Relaxed surfaces of MnO2 (P42/mnm)

Miller indices refer to the conventional cell with roughly a = 4.4 Å, c = 2.9 Å. A slab's termination, or an adsorbate's site, needn't be the most stable one. Unless it was free, the lattice is the bulk crystal's, which may come from another functional.

A (110) slab (8 Mn and 16 O atoms, net moment 0.1 μB), relaxed in r2SCAN+U:
24
Lattice="2.8794 0 0 0 6.2041 0 0 0 26.0031" pbc="T T F"
O 0 0 7.137
O 1.44 1.926 8.19
O 1.44 4.279 8.19
Mn 1.44 0 8.257
Mn 0 3.102 8.433
O 0 0 9.552
O 0 3.102 10.234
Mn 0 0 11.38
O 1.44 1.215 11.443
O 1.44 4.989 11.443
Mn 1.44 3.102 11.482
O 0 3.102 12.652
O 0 0 13.351
Mn 1.44 0 14.521
O 1.44 1.887 14.56
Mn 0 3.102 14.624
O 1.44 4.317 14.56
O 0 0 15.769
O 0 3.102 16.451
Mn 0 0 17.57
Mn 1.44 3.102 17.746
O 1.44 1.176 17.813
O 1.44 5.028 17.813
O 0 3.102 18.866

A (210) slab (12 Mn and 24 O atoms, net moment 1.3 μB), relaxed in r2SCAN+U with the first 16 atoms held:
36
Lattice="2.8794 0 0 0 9.8095 0 0 0 26.5991" pbc="T T F"
O 1.44 2.777 11.064
O 0 7.249 11.28
Mn 0 3.924 11.446
O 0 0.599 11.611
O 1.44 5.07 11.828
Mn 1.44 6.867 12.427
O 1.44 8.663 13.026
O 0 3.325 13.242
Mn 0 0 13.408
O 0 6.485 13.573
O 1.44 1.146 13.79
Mn 1.44 2.943 14.389
O 1.44 4.739 14.988
O 0 9.211 15.204
Mn 0 5.886 15.37
O 0 2.561 15.535
O 1.44 0.937 7.039
O 0 5.296 7.378
Mn 0 1.92 7.588
O 1.44 3.163 7.783
Mn 1.44 4.909 8.44
O 1.44 6.821 8.931
O 0 1.398 9.328
Mn 0 7.842 9.543
O 0 4.544 9.668
O 1.44 9.054 9.737
Mn 1.44 0.995 10.479
O 1.44 7.024 15.722
Mn 1.44 8.775 16.399
O 0 5.295 17.141
O 1.44 0.746 17.19
Mn 0 1.937 17.323
O 0 8.386 17.463
O 1.44 3.01 17.98
Mn 1.44 4.812 18.318
O 0 4.789 19.431

A (100) slab (8 Mn and 16 O atoms), relaxed in r2SCAN+U:
24
Lattice="2.8794 0 0 0 4.3869 0 0 0 31.3434" pbc="T T F"
O 1.44 3.677 7.094
Mn 0 4.304 8.019
O 1.44 0.962 8.749
O 0 3.082 9.355
Mn 1.44 2.157 10.163
O 0 1.288 10.988
O 1.44 3.491 11.548
Mn 0 4.36 12.379
O 1.44 0.86 13.211
O 0 3.05 13.735
Mn 1.44 2.174 14.572
O 0 1.308 15.413
O 1.44 3.501 15.93
Mn 0 4.367 16.772
O 1.44 0.856 17.608
O 0 3.053 18.133
Mn 1.44 2.167 18.965
O 0 1.297 19.795
O 1.44 3.481 20.355
Mn 0 4.35 21.18
O 1.44 0.889 21.988
O 0 3.155 22.595
Mn 1.44 2.11 23.324
O 0 1.483 24.25

A (310) slab (16 Mn and 32 O atoms, net moment 1.4 μB), relaxed in r2SCAN+U with the first 20 atoms held:
48
Lattice="2.8794 0 0 0 13.8727 0 0 0 26.9995" pbc="T T F"
O 1.44 1.694 11.302
O 0 13.332 11.536
Mn 0 2.775 11.842
Mn 1.44 9.711 11.842
O 0 6.09 12.149
O 1.44 3.855 12.383
O 1.44 11.405 12.689
O 0 9.17 12.923
Mn 1.44 5.549 13.23
Mn 0 12.485 13.23
O 0 1.928 13.536
O 1.44 13.566 13.77
O 1.44 7.243 14.076
O 0 5.009 14.31
Mn 1.44 1.387 14.617
Mn 0 8.324 14.617
O 0 11.639 14.923
O 1.44 9.405 15.157
O 1.44 3.081 15.464
O 0 0.847 15.698
O 1.44 0.433 7.053
Mn 0 1.325 7.739
O 0 4.7 8
O 1.44 2.532 8.103
O 1.44 10.176 8.429
Mn 1.44 4.165 9.001
Mn 0 11.057 9.122
O 0 0.576 9.385
O 1.44 12.259 9.521
O 1.44 5.99 9.753
O 0 3.64 10.163
Mn 0 6.912 10.506
Mn 1.44 13.863 10.46
O 0 10.279 10.76
O 1.44 8.089 10.864
Mn 0 4.124 16.035
Mn 1.44 11.048 16.051
O 0 7.555 16.313
O 1.44 5.226 16.565
O 0 10.519 17.054
O 1.44 12.688 17.082
Mn 1.44 6.857 17.363
Mn 0 13.843 17.394
O 0 3.307 17.691
O 1.44 0.936 18.204
O 0 6.582 18.45
Mn 1.44 2.66 18.801
O 0 2.491 19.896
